Relaxed structures from a DFT study of the etch step (*O)2SiF2 + CHF3(g) → (*O)SiF3 + *OCHF2 (CHF3 breaking the Si-O back bond) on amorphous SiO2 with 4.1 F per nm²

They can include metastable forms, forms that only their symmetry keeps from distorting, and reference structures, such as a clean host or a free molecule. Many lattices were held, and may come from another functional. Learned potentials proposed many of the starting structures, and made any amorphous part.

A slab (1 C, 9 F, 7 H, 54 O and 29 Si atoms), relaxed in r2SCAN+rVV10 with the first 34 atoms held:
100
Lattice="12.0481 0 0 -0.1842 12.0409 0 0 0 25" pbc="T T F"
H 6.495 8.504 6
H 1.397 2.37 6.221
H 5.891 4.253 6.189
H 11.44 11.547 6.235
O 0.269 11.591 6.618
O 0.771 2.226 6.933
O 8.161 3.645 7.092
H 10.633 4.226 7.212
Si 6.606 3.958 7.436
Si 6.571 8.685 7.449
Si 0.771 0.764 7.654
O 7.192 10.182 7.744
H 2.94 4.14 7.884
Si 9.444 3.98 8.027
O 5.941 2.668 8.148
O 7.549 7.546 8.092
O 5.076 8.57 8.086
O 2.237 0.405 8.21
O 6.488 5.182 8.481
O 9.145 0.083 8.704
O 11.695 0.874 8.784
O 9.067 5.368 8.81
O 3.884 10.753 8.875
O 9.703 2.679 8.951
Si 7.654 6.183 8.968
Si 7.948 10.878 9.001
Si 3.326 0.06 9.347
Si 10.2 1.178 9.301
Si 4.285 9.267 9.312
O 8.806 9.659 9.647
O 2.968 8.441 9.835
O 6.863 11.426 10.101
O 5.329 9.28 10.562
O 2.308 11.819 10.685
Si 3.013 4.296 9.331
O 3.007 5.891 9.472
O 4.472 1.163 9.662
Si 5.361 2.516 9.663
O 4.384 3.749 9.992
O 1.805 3.587 10.15
O 7.306 6.459 10.519
Si 2.846 7.024 10.58
O 6.54 2.621 10.784
O 10.347 1.096 10.903
Si 9.175 9.484 11.225
O 1.402 6.798 11.288
O 10.652 10.029 11.505
O 11.738 3.28 11.557
O 4.125 7.036 11.591
Si 1.308 3.314 11.671
O 9.005 7.967 11.744
Si 7.097 11.502 11.708
O 9.051 3.184 11.758
Si 10.461 2.364 11.916
Si 4.97 8.399 11.922
Si 7.616 2.446 11.98
Si 7.662 7.082 11.958
Si 1.999 0.29 12.134
O 7.963 0.87 12.059
O 8.133 10.347 12.103
O 1.966 1.923 12.219
O 0.308 11.826 12.346
O 6.405 7.952 12.524
O 1.715 4.578 12.637
Si 1.178 6.116 12.75
O 5.83 11.383 12.716
Si 11.411 10.616 12.804
O 4 9.263 12.878
O 7.984 5.922 13.026
O 0.239 9.363 13.331
O 2.733 11.612 13.26
O 10.726 1.824 13.403
O 11.708 6.098 13.351
O 7.102 2.818 13.475
O 1.925 7.184 13.734
O 10.364 11.25 13.891
Si 3.353 10.282 13.963
Si 1.136 8.482 14.358
Si 5.885 11.403 14.361
Si 10.271 0.712 14.474
Si 8.536 5.675 14.51
F 9.2 4.245 14.576
Si 7.381 1.93 14.82
F 7.119 10.53 14.802
O 6.19 0.85 14.938
O 8.746 1.064 14.852
Si 11.294 6.497 14.889
O 9.695 6.729 14.919
O 2.271 9.497 14.886
O 4.54 10.758 14.938
O 0.052 7.82 15.375
F 7.364 5.765 15.536
H 9.23 9.285 15.516
F 11.163 0.87 15.755
F 11.669 5.306 15.841
F 7.305 2.888 16.053
C 9.118 9.468 16.586
F 9.157 10.788 16.838
F 7.954 8.985 17.033
F 10.105 8.884 17.279

A slab (1 C, 9 F, 7 H, 54 O and 29 Si atoms), relaxed in r2SCAN+rVV10 with the first 34 atoms held:
100
Lattice="12.0481 0 0 -0.1842 12.0409 0 0 0 25" pbc="T T F"
H 6.495 8.504 6
H 1.397 2.37 6.221
H 5.891 4.253 6.189
H 11.44 11.547 6.235
O 0.269 11.591 6.618
O 0.771 2.226 6.933
O 8.161 3.645 7.092
H 10.633 4.226 7.212
Si 6.606 3.958 7.436
Si 6.571 8.685 7.449
Si 0.771 0.764 7.654
O 7.192 10.182 7.744
H 2.94 4.14 7.884
Si 9.444 3.98 8.027
O 5.941 2.668 8.148
O 7.549 7.546 8.092
O 5.076 8.57 8.086
O 2.237 0.405 8.21
O 6.488 5.182 8.481
O 9.145 0.083 8.704
O 11.695 0.874 8.784
O 9.067 5.368 8.81
O 3.884 10.753 8.875
O 9.703 2.679 8.951
Si 7.654 6.183 8.968
Si 7.948 10.878 9.001
Si 3.326 0.06 9.347
Si 10.2 1.178 9.301
Si 4.285 9.267 9.312
O 8.806 9.659 9.647
O 2.968 8.441 9.835
O 6.863 11.426 10.101
O 5.329 9.28 10.562
O 2.308 11.819 10.685
Si 3.013 4.3 9.333
O 2.997 5.894 9.475
O 4.47 1.166 9.662
Si 5.361 2.518 9.668
O 4.388 3.756 9.987
O 1.813 3.594 10.164
O 7.277 6.46 10.51
Si 2.826 7.027 10.583
O 6.515 2.618 10.823
O 10.334 1.079 10.904
Si 9.192 9.448 11.221
O 1.369 6.803 11.272
O 11.709 3.277 11.509
O 10.69 9.93 11.521
O 4.106 7.041 11.595
O 9.038 3.183 11.723
Si 1.273 3.322 11.67
O 8.972 7.933 11.734
Si 7.118 11.481 11.705
Si 10.443 2.364 11.895
Si 4.937 8.415 11.916
Si 7.617 2.441 11.999
Si 7.608 7.09 11.951
Si 1.996 0.285 12.137
O 7.942 0.862 12.084
O 8.18 10.351 12.093
O 1.914 1.92 12.221
O 0.333 11.749 12.35
O 6.377 8.002 12.515
O 1.611 4.597 12.649
Si 1.121 6.155 12.749
O 5.859 11.304 12.712
O 3.954 9.286 12.847
Si 11.417 10.557 12.824
O 7.783 5.924 13.055
O 2.756 11.648 13.275
O 10.697 1.857 13.396
O 11.65 6.229 13.366
O 7.214 2.822 13.531
O 0.201 9.321 13.454
O 1.954 7.194 13.691
O 10.345 11.265 13.825
Si 3.362 10.302 13.961
Si 10.296 0.703 14.447
Si 1.195 8.458 14.413
Si 5.921 11.345 14.351
F 5.823 4.946 14.508
Si 7.176 5.733 14.532
O 9.768 7.485 14.808
F 7.149 10.484 14.838
O 6.216 0.805 14.885
O 8.785 1.021 14.905
Si 7.415 1.875 14.85
Si 11.201 6.688 14.875
O 2.307 9.51 14.903
O 4.571 10.722 14.934
F 6.83 7.104 15.222
F 8.252 5.01 15.402
O 0.258 7.706 15.505
F 11.233 0.844 15.699
H 8.326 8.61 15.693
F 11.088 5.404 15.762
C 9.359 8.311 15.835
F 10.137 9.419 15.9
F 7.287 2.757 16.133
F 9.504 7.665 17.021

A slab (1 C, 9 F, 7 H, 54 O and 29 Si atoms), relaxed in r2SCAN+rVV10 with the first 34 atoms held:
100
Lattice="12.0481 0 0 -0.1842 12.0409 0 0 0 25" pbc="T T F"
H 6.495 8.504 6
H 1.397 2.37 6.221
H 5.891 4.253 6.189
H 11.44 11.547 6.235
O 0.269 11.591 6.618
O 0.771 2.226 6.933
O 8.161 3.645 7.092
H 10.633 4.226 7.212
Si 6.606 3.958 7.436
Si 6.571 8.685 7.449
Si 0.771 0.764 7.654
O 7.192 10.182 7.744
H 2.94 4.14 7.884
Si 9.444 3.98 8.027
O 5.941 2.668 8.148
O 7.549 7.546 8.092
O 5.076 8.57 8.086
O 2.237 0.405 8.21
O 6.488 5.182 8.481
O 9.145 0.083 8.704
O 11.695 0.874 8.784
O 9.067 5.368 8.81
O 3.884 10.753 8.875
O 9.703 2.679 8.951
Si 7.654 6.183 8.968
Si 7.948 10.878 9.001
Si 3.326 0.06 9.347
Si 10.2 1.178 9.301
Si 4.285 9.267 9.312
O 8.806 9.659 9.647
O 2.968 8.441 9.835
O 6.863 11.426 10.101
O 5.329 9.28 10.562
O 2.308 11.819 10.685
Si 3.015 4.299 9.328
O 3.011 5.894 9.464
O 4.472 1.163 9.659
Si 5.359 2.516 9.663
O 4.385 3.75 9.985
O 1.805 3.592 10.144
O 7.307 6.454 10.52
Si 2.845 7.023 10.576
O 6.536 2.614 10.789
O 10.343 1.097 10.903
Si 9.183 9.479 11.222
O 1.399 6.793 11.279
O 11.734 3.283 11.543
O 10.661 10.025 11.493
O 4.121 7.04 11.588
Si 1.305 3.318 11.664
O 9.008 7.962 11.737
Si 7.102 11.491 11.709
O 9.044 3.183 11.756
Si 10.459 2.37 11.909
Si 4.966 8.398 11.921
Si 7.614 2.437 11.98
Si 7.662 7.083 11.956
Si 2.002 0.294 12.133
O 7.962 0.863 12.065
O 8.143 10.342 12.101
O 1.96 1.926 12.209
O 0.314 11.824 12.344
O 6.402 7.948 12.524
O 1.702 4.58 12.632
Si 1.178 6.12 12.746
O 5.846 11.355 12.729
Si 11.412 10.615 12.795
O 3.997 9.265 12.877
F 4.828 4.535 12.951
O 7.993 5.927 13.032
O 0.231 9.363 13.333
O 2.742 11.619 13.259
O 10.724 1.84 13.402
O 11.707 6.107 13.353
O 7.117 2.795 13.488
O 1.918 7.201 13.721
O 10.363 11.258 13.87
Si 3.354 10.285 13.962
C 4.617 4.323 14.262
F 4.053 3.114 14.399
Si 1.132 8.49 14.358
Si 5.903 11.363 14.372
Si 10.29 0.713 14.462
Si 8.555 5.681 14.509
F 9.193 4.239 14.585
F 3.751 5.247 14.699
Si 7.398 1.897 14.825
H 5.551 4.385 14.821
F 7.122 10.481 14.836
O 6.219 0.81 14.948
O 8.773 1.055 14.884
Si 11.308 6.499 14.894
O 9.709 6.718 14.943
O 2.266 9.507 14.885
O 4.543 10.744 14.944
O 0.062 7.823 15.39
F 7.367 5.764 15.529
F 11.187 0.852 15.744
F 11.697 5.305 15.84
F 7.284 2.872 16.049

A slab (1 C, 9 F, 7 H, 54 O and 29 Si atoms), relaxed in r2SCAN+rVV10 with the first 34 atoms held:
100
Lattice="12.0481 0 0 -0.1842 12.0409 0 0 0 25" pbc="T T F"
H 6.495 8.504 6
H 1.397 2.37 6.221
H 5.891 4.253 6.189
H 11.44 11.547 6.235
O 0.269 11.591 6.618
O 0.771 2.226 6.933
O 8.161 3.645 7.092
H 10.633 4.226 7.212
Si 6.606 3.958 7.436
Si 6.571 8.685 7.449
Si 0.771 0.764 7.654
O 7.192 10.182 7.744
H 2.94 4.14 7.884
Si 9.444 3.98 8.027
O 5.941 2.668 8.148
O 7.549 7.546 8.092
O 5.076 8.57 8.086
O 2.237 0.405 8.21
O 6.488 5.182 8.481
O 9.145 0.083 8.704
O 11.695 0.874 8.784
O 9.067 5.368 8.81
O 3.884 10.753 8.875
O 9.703 2.679 8.951
Si 7.654 6.183 8.968
Si 7.948 10.878 9.001
Si 3.326 0.06 9.347
Si 10.2 1.178 9.301
Si 4.285 9.267 9.312
O 8.806 9.659 9.647
O 2.968 8.441 9.835
O 6.863 11.426 10.101
O 5.329 9.28 10.562
O 2.308 11.819 10.685
Si 3.017 4.294 9.326
O 3.026 5.89 9.461
O 4.472 1.162 9.658
Si 5.361 2.513 9.662
O 4.382 3.744 9.996
O 1.801 3.585 10.132
O 7.312 6.449 10.524
Si 2.841 7.022 10.567
O 6.541 2.622 10.78
O 10.351 1.105 10.903
O 1.382 6.785 11.242
Si 9.177 9.481 11.225
O 11.736 3.293 11.549
O 10.654 10.029 11.502
O 4.111 7.034 11.596
Si 1.306 3.316 11.654
O 9.005 7.963 11.739
Si 7.101 11.5 11.711
O 9.047 3.191 11.753
Si 10.46 2.377 11.912
Si 4.965 8.399 11.922
O 7.968 0.872 12.05
Si 7.616 2.446 11.977
Si 7.663 7.081 11.963
Si 1.999 0.29 12.134
O 8.134 10.344 12.102
O 1.962 1.926 12.206
O 0.311 11.822 12.347
O 6.397 7.945 12.519
O 1.731 4.59 12.603
Si 1.166 6.123 12.713
O 5.843 11.379 12.728
Si 11.399 10.622 12.807
O 3.997 9.272 12.869
O 7.976 5.936 13.052
O 11.712 6.087 13.335
O 2.739 11.619 13.26
O 10.725 1.848 13.404
O 0.213 9.369 13.354
O 7.09 2.82 13.465
H 4.043 5.228 13.63
O 1.922 7.211 13.666
O 10.347 11.275 13.871
Si 3.358 10.286 13.962
Si 1.138 8.483 14.348
Si 5.894 11.403 14.374
Si 10.257 0.729 14.461
Si 8.548 5.693 14.531
F 9.178 4.245 14.586
C 4.155 5.314 14.714
O 8.732 1.077 14.842
Si 7.365 1.942 14.818
F 7.127 10.546 14.844
O 6.178 0.858 14.937
Si 11.32 6.473 14.884
O 9.73 6.719 14.924
O 2.273 9.496 14.877
O 4.544 10.755 14.94
F 4.59 6.54 15.042
F 5.034 4.413 15.17
F 2.985 5.099 15.337
O 0.094 7.783 15.382
F 7.408 5.815 15.588
F 11.133 0.868 15.757
F 11.697 5.265 15.816
F 7.3 2.894 16.056

A slab (1 C, 9 F, 7 H, 54 O and 29 Si atoms), relaxed in r2SCAN+rVV10 with the first 34 atoms held:
100
Lattice="12.0481 0 0 -0.1842 12.0409 0 0 0 25" pbc="T T F"
H 6.495 8.504 6
H 1.397 2.37 6.221
H 5.891 4.253 6.189
H 11.44 11.547 6.235
O 0.269 11.591 6.618
O 0.771 2.226 6.933
O 8.161 3.645 7.092
H 10.633 4.226 7.212
Si 6.606 3.958 7.436
Si 6.571 8.685 7.449
Si 0.771 0.764 7.654
O 7.192 10.182 7.744
H 2.94 4.14 7.884
Si 9.444 3.98 8.027
O 5.941 2.668 8.148
O 7.549 7.546 8.092
O 5.076 8.57 8.086
O 2.237 0.405 8.21
O 6.488 5.182 8.481
O 9.145 0.083 8.704
O 11.695 0.874 8.784
O 9.067 5.368 8.81
O 3.884 10.753 8.875
O 9.703 2.679 8.951
Si 7.654 6.183 8.968
Si 7.948 10.878 9.001
Si 3.326 0.06 9.347
Si 10.2 1.178 9.301
Si 4.285 9.267 9.312
O 8.806 9.659 9.647
O 2.968 8.441 9.835
O 6.863 11.426 10.101
O 5.329 9.28 10.562
O 2.308 11.819 10.685
Si 3.014 4.298 9.329
O 3.013 5.893 9.472
O 4.472 1.163 9.659
Si 5.36 2.515 9.662
O 4.383 3.748 9.99
O 1.804 3.591 10.145
O 7.304 6.457 10.518
Si 2.85 7.025 10.581
O 6.539 2.622 10.783
O 10.347 1.099 10.902
Si 9.181 9.479 11.222
O 1.404 6.798 11.287
O 11.736 3.287 11.549
O 10.661 10.018 11.495
O 4.126 7.041 11.595
Si 1.306 3.317 11.666
O 9.008 7.962 11.736
Si 7.103 11.497 11.71
O 9.05 3.186 11.755
Si 10.462 2.37 11.911
Si 4.971 8.403 11.928
Si 7.616 2.444 11.976
Si 7.663 7.083 11.954
Si 1.993 0.291 12.13
O 7.964 0.87 12.053
O 8.143 10.346 12.103
O 1.96 1.924 12.211
O 0.303 11.824 12.332
O 6.409 7.955 12.522
O 1.715 4.579 12.633
Si 1.18 6.117 12.748
O 5.849 11.369 12.734
Si 11.413 10.61 12.795
O 4.002 9.272 12.882
O 7.989 5.92 13.021
O 11.707 6.102 13.346
O 0.242 9.361 13.329
O 2.721 11.61 13.258
O 10.73 1.834 13.401
O 7.104 2.813 13.473
O 1.923 7.183 13.737
O 10.364 11.252 13.871
Si 3.347 10.286 13.967
Si 1.135 8.483 14.361
Si 5.884 11.396 14.378
Si 10.275 0.709 14.456
Si 8.548 5.661 14.497
F 9.204 4.228 14.561
O 8.749 1.051 14.844
Si 7.388 1.925 14.816
O 6.199 0.847 14.943
Si 11.299 6.495 14.886
O 9.699 6.709 14.928
O 2.268 9.497 14.89
F 7.092 10.503 14.861
O 4.518 10.791 14.941
O 0.049 7.821 15.381
F 7.377 5.751 15.53
F 5.343 7.976 15.597
F 11.151 0.85 15.752
F 11.686 5.302 15.834
F 7.324 2.883 16.052
H 7.134 8.223 16.471
C 6.071 8.177 16.715
F 5.664 9.323 17.276
F 5.814 7.179 17.564

A slab (1 C, 9 F, 7 H, 54 O and 29 Si atoms), relaxed in r2SCAN+rVV10 with the first 34 atoms held:
100
Lattice="12.0481 0 0 -0.1842 12.0409 0 0 0 25" pbc="T T F"
H 6.495 8.504 6
H 1.397 2.37 6.221
H 5.891 4.253 6.189
H 11.44 11.547 6.235
O 0.269 11.591 6.618
O 0.771 2.226 6.933
O 8.161 3.645 7.092
H 10.633 4.226 7.212
Si 6.606 3.958 7.436
Si 6.571 8.685 7.449
Si 0.771 0.764 7.654
O 7.192 10.182 7.744
H 2.94 4.14 7.884
Si 9.444 3.98 8.027
O 5.941 2.668 8.148
O 7.549 7.546 8.092
O 5.076 8.57 8.086
O 2.237 0.405 8.21
O 6.488 5.182 8.481
O 9.145 0.083 8.704
O 11.695 0.874 8.784
O 9.067 5.368 8.81
O 3.884 10.753 8.875
O 9.703 2.679 8.951
Si 7.654 6.183 8.968
Si 7.948 10.878 9.001
Si 3.326 0.06 9.347
Si 10.2 1.178 9.301
Si 4.285 9.267 9.312
O 8.806 9.659 9.647
O 2.968 8.441 9.835
O 6.863 11.426 10.101
O 5.329 9.28 10.562
O 2.308 11.819 10.685
Si 3.012 4.298 9.329
O 3.013 5.893 9.468
O 4.472 1.162 9.659
Si 5.359 2.516 9.661
O 4.381 3.747 9.99
O 1.801 3.592 10.145
O 7.305 6.458 10.519
Si 2.851 7.024 10.579
O 6.538 2.623 10.782
O 10.348 1.101 10.903
Si 9.184 9.48 11.221
O 1.405 6.795 11.285
O 10.664 10.023 11.491
O 11.735 3.287 11.555
O 4.128 7.037 11.592
Si 1.306 3.317 11.667
O 9.009 7.963 11.736
Si 7.105 11.495 11.709
O 9.046 3.187 11.761
Si 10.46 2.371 11.914
Si 4.967 8.403 11.924
Si 7.613 2.444 11.977
Si 7.66 7.089 11.954
Si 2.001 0.291 12.135
O 7.962 0.87 12.052
O 8.149 10.349 12.102
O 1.96 1.924 12.211
O 0.316 11.814 12.349
O 6.407 7.963 12.52
O 1.719 4.578 12.633
Si 1.184 6.117 12.748
O 5.854 11.358 12.734
Si 11.412 10.606 12.799
O 3.983 9.28 12.855
O 7.98 5.929 13.028
O 11.713 6.099 13.347
O 0.224 9.347 13.333
O 2.744 11.626 13.264
O 10.724 1.834 13.404
O 7.093 2.807 13.473
O 1.927 7.186 13.733
O 10.359 11.253 13.869
Si 3.35 10.284 13.959
Si 1.134 8.48 14.36
Si 5.893 11.38 14.377
Si 10.267 0.707 14.456
Si 8.537 5.686 14.507
F 9.167 4.241 14.588
O 8.74 1.05 14.844
Si 7.376 1.918 14.815
O 6.19 0.834 14.943
Si 11.301 6.492 14.886
O 9.704 6.72 14.922
O 2.258 9.51 14.878
F 7.107 10.503 14.871
O 4.539 10.744 14.941
F 4.808 7.555 15.125
O 0.062 7.809 15.39
F 7.367 5.805 15.541
F 11.139 0.846 15.756
F 11.671 5.292 15.831
F 7.303 2.874 16.053
C 5.034 7.535 16.456
H 6.06 7.837 16.669
F 4.793 6.298 16.896
F 4.158 8.366 17.034

A slab (1 C, 9 F, 7 H, 54 O and 29 Si atoms), relaxed in r2SCAN+rVV10 with the first 34 atoms held:
100
Lattice="12.0481 0 0 -0.1842 12.0409 0 0 0 25" pbc="T T F"
H 6.495 8.504 6
H 1.397 2.37 6.221
H 5.891 4.253 6.189
H 11.44 11.547 6.235
O 0.269 11.591 6.618
O 0.771 2.226 6.933
O 8.161 3.645 7.092
H 10.633 4.226 7.212
Si 6.606 3.958 7.436
Si 6.571 8.685 7.449
Si 0.771 0.764 7.654
O 7.192 10.182 7.744
H 2.94 4.14 7.884
Si 9.444 3.98 8.027
O 5.941 2.668 8.148
O 7.549 7.546 8.092
O 5.076 8.57 8.086
O 2.237 0.405 8.21
O 6.488 5.182 8.481
O 9.145 0.083 8.704
O 11.695 0.874 8.784
O 9.067 5.368 8.81
O 3.884 10.753 8.875
O 9.703 2.679 8.951
Si 7.654 6.183 8.968
Si 7.948 10.878 9.001
Si 3.326 0.06 9.347
Si 10.2 1.178 9.301
Si 4.285 9.267 9.312
O 8.806 9.659 9.647
O 2.968 8.441 9.835
O 6.863 11.426 10.101
O 5.329 9.28 10.562
O 2.308 11.819 10.685
Si 3.015 4.303 9.332
O 3.006 5.898 9.468
O 4.47 1.166 9.659
Si 5.361 2.517 9.668
O 4.388 3.755 9.987
O 1.812 3.602 10.164
O 7.277 6.458 10.511
Si 2.828 7.026 10.581
O 6.517 2.617 10.823
O 10.335 1.079 10.903
Si 9.19 9.447 11.222
O 1.372 6.794 11.267
O 11.711 3.276 11.509
O 10.688 9.929 11.52
O 4.107 7.042 11.595
O 9.04 3.184 11.72
Si 1.275 3.324 11.67
O 8.972 7.932 11.733
Si 7.117 11.481 11.705
Si 10.445 2.364 11.895
Si 4.937 8.416 11.916
Si 7.62 2.441 11.998
Si 7.608 7.089 11.952
Si 1.993 0.286 12.136
O 7.945 0.862 12.085
O 8.176 10.348 12.093
O 1.916 1.921 12.216
O 0.329 11.754 12.348
O 6.377 8.001 12.516
O 1.614 4.595 12.654
Si 1.125 6.154 12.748
O 5.856 11.31 12.709
O 3.956 9.289 12.847
Si 11.415 10.559 12.823
O 7.782 5.923 13.056
O 2.751 11.647 13.273
O 10.696 1.855 13.397
O 11.654 6.226 13.367
O 7.222 2.826 13.53
O 0.204 9.327 13.453
O 1.957 7.199 13.684
O 10.337 11.263 13.822
Si 3.361 10.304 13.961
Si 5.917 11.356 14.347
Si 10.296 0.701 14.448
Si 1.197 8.461 14.41
F 5.843 4.939 14.532
Si 7.193 5.731 14.54
O 9.775 7.501 14.781
F 7.147 10.497 14.832
O 6.217 0.816 14.88
O 8.789 1.028 14.914
Si 7.419 1.882 14.852
Si 11.2 6.695 14.871
O 2.31 9.509 14.903
O 4.569 10.733 14.932
F 6.849 7.1 15.233
F 8.282 5.009 15.395
O 0.263 7.706 15.502
H 8.332 8.7 15.557
F 11.242 0.83 15.695
F 11.073 5.42 15.769
C 9.33 8.34 15.782
F 10.162 9.4 15.929
F 7.288 2.765 16.133
F 9.337 7.676 16.965

A slab (1 C, 9 F, 7 H, 54 O and 29 Si atoms), relaxed in r2SCAN+rVV10 with the first 34 atoms held:
100
Lattice="12.0481 0 0 -0.1842 12.0409 0 0 0 25" pbc="T T F"
H 6.495 8.504 6
H 1.397 2.37 6.221
H 5.891 4.253 6.189
H 11.44 11.547 6.235
O 0.269 11.591 6.618
O 0.771 2.226 6.933
O 8.161 3.645 7.092
H 10.633 4.226 7.212
Si 6.606 3.958 7.436
Si 6.571 8.685 7.449
Si 0.771 0.764 7.654
O 7.192 10.182 7.744
H 2.94 4.14 7.884
Si 9.444 3.98 8.027
O 5.941 2.668 8.148
O 7.549 7.546 8.092
O 5.076 8.57 8.086
O 2.237 0.405 8.21
O 6.488 5.182 8.481
O 9.145 0.083 8.704
O 11.695 0.874 8.784
O 9.067 5.368 8.81
O 3.884 10.753 8.875
O 9.703 2.679 8.951
Si 7.654 6.183 8.968
Si 7.948 10.878 9.001
Si 3.326 0.06 9.347
Si 10.2 1.178 9.301
Si 4.285 9.267 9.312
O 8.806 9.659 9.647
O 2.968 8.441 9.835
O 6.863 11.426 10.101
O 5.329 9.28 10.562
O 2.308 11.819 10.685
Si 3.014 4.298 9.331
O 2.99 5.892 9.481
O 4.47 1.167 9.66
Si 5.36 2.518 9.663
O 4.388 3.756 9.987
O 1.812 3.576 10.147
O 7.307 6.458 10.517
Si 2.829 7.029 10.587
O 6.537 2.623 10.79
O 10.358 1.091 10.902
Si 9.185 9.463 11.225
O 1.377 6.802 11.292
O 11.738 3.287 11.543
O 10.675 9.976 11.514
O 4.107 7.046 11.599
O 9.062 3.191 11.73
Si 1.307 3.316 11.667
O 8.996 7.946 11.746
Si 7.115 11.497 11.709
Si 10.467 2.369 11.901
Si 4.953 8.409 11.92
O 7.975 0.873 12.048
Si 7.633 2.449 11.967
Si 7.633 7.096 11.957
Si 2.001 0.284 12.137
O 8.16 10.351 12.097
O 1.944 1.917 12.219
O 0.328 11.776 12.357
O 6.397 7.995 12.503
O 1.704 4.584 12.63
O 5.865 11.378 12.737
Si 1.17 6.123 12.761
Si 11.417 10.575 12.819
O 3.991 9.289 12.868
O 7.896 5.911 13.052
O 2.756 11.638 13.267
O 10.716 1.843 13.4
O 11.72 6.104 13.439
O 0.209 9.328 13.41
O 7.175 2.824 13.48
O 1.953 7.193 13.717
F 5.892 5.48 13.946
O 10.361 11.249 13.869
Si 3.373 10.305 13.966
C 7.194 5.762 14.209
Si 1.176 8.473 14.394
Si 5.919 11.402 14.38
Si 10.289 0.703 14.454
Si 7.416 1.921 14.815
H 7.619 4.974 14.827
O 6.211 0.864 14.942
O 8.771 1.044 14.87
F 7.191 6.93 14.922
O 2.298 9.515 14.89
F 7.148 10.547 14.858
O 4.562 10.769 14.944
Si 11.514 6.372 15.044
O 9.959 6.447 15.464
O 0.198 7.764 15.483
F 11.189 0.855 15.733
F 0.13 5.167 15.811
F 7.393 2.924 16.021
F 8.686 8.352 16.751
Si 9.271 6.908 16.852
F 8.155 5.889 17.253
F 10.361 6.903 17.981

A slab (1 C, 9 F, 7 H, 54 O and 29 Si atoms), relaxed in r2SCAN+rVV10 with the first 34 atoms held:
100
Lattice="12.0481 0 0 -0.1842 12.0409 0 0 0 25" pbc="T T F"
H 6.495 8.504 6
H 1.397 2.37 6.221
H 5.891 4.253 6.189
H 11.44 11.547 6.235
O 0.269 11.591 6.618
O 0.771 2.226 6.933
O 8.161 3.645 7.092
H 10.633 4.226 7.212
Si 6.606 3.958 7.436
Si 6.571 8.685 7.449
Si 0.771 0.764 7.654
O 7.192 10.182 7.744
H 2.94 4.14 7.884
Si 9.444 3.98 8.027
O 5.941 2.668 8.148
O 7.549 7.546 8.092
O 5.076 8.57 8.086
O 2.237 0.405 8.21
O 6.488 5.182 8.481
O 9.145 0.083 8.704
O 11.695 0.874 8.784
O 9.067 5.368 8.81
O 3.884 10.753 8.875
O 9.703 2.679 8.951
Si 7.654 6.183 8.968
Si 7.948 10.878 9.001
Si 3.326 0.06 9.347
Si 10.2 1.178 9.301
Si 4.285 9.267 9.312
O 8.806 9.659 9.647
O 2.968 8.441 9.835
O 6.863 11.426 10.101
O 5.329 9.28 10.562
O 2.308 11.819 10.685
Si 3.013 4.303 9.333
O 3.005 5.898 9.473
O 4.47 1.165 9.658
Si 5.361 2.516 9.667
O 4.384 3.752 9.986
O 1.807 3.61 10.167
O 7.285 6.465 10.51
Si 2.83 7.028 10.583
O 6.521 2.615 10.811
O 10.342 1.081 10.902
Si 9.186 9.457 11.222
O 1.372 6.806 11.27
O 11.705 3.279 11.512
O 10.681 9.951 11.516
O 4.107 7.044 11.599
O 9.039 3.184 11.735
Si 1.267 3.329 11.671
O 8.983 7.94 11.738
Si 7.116 11.492 11.707
Si 10.441 2.362 11.9
Si 7.621 7.09 11.948
Si 4.946 8.412 11.918
Si 7.615 2.442 11.996
Si 1.995 0.294 12.134
O 7.968 0.865 12.059
O 8.161 10.344 12.095
O 1.918 1.928 12.215
O 0.329 11.766 12.348
O 6.386 7.989 12.525
O 1.595 4.603 12.657
Si 1.112 6.162 12.746
O 5.856 11.355 12.721
Si 11.413 10.574 12.817
O 3.974 9.29 12.855
O 7.845 5.896 13.032
O 2.753 11.649 13.268
O 10.709 1.846 13.398
O 11.634 6.253 13.355
O 0.2 9.334 13.438
O 7.172 2.799 13.513
O 1.939 7.196 13.699
O 10.345 11.258 13.839
Si 3.369 10.31 13.958
F 6.01 5.255 14.128
C 7.208 5.884 14.245
Si 1.187 8.473 14.403
Si 5.92 11.382 14.363
Si 10.287 0.702 14.453
H 7.027 6.874 14.664
F 7.151 10.512 14.819
O 6.215 0.828 14.938
O 8.776 1.036 14.891
Si 7.411 1.905 14.852
Si 11.2 6.673 14.876
O 2.308 9.514 14.894
O 4.569 10.745 14.934
O 9.757 7.415 14.981
F 7.967 5.169 15.1
O 0.226 7.744 15.493
F 11.211 0.838 15.716
F 11.171 5.373 15.752
F 7.339 2.818 16.116
F 9.669 9.75 16.186
F 7.662 8.19 16.301
Si 9.226 8.253 16.258
F 9.787 7.637 17.583
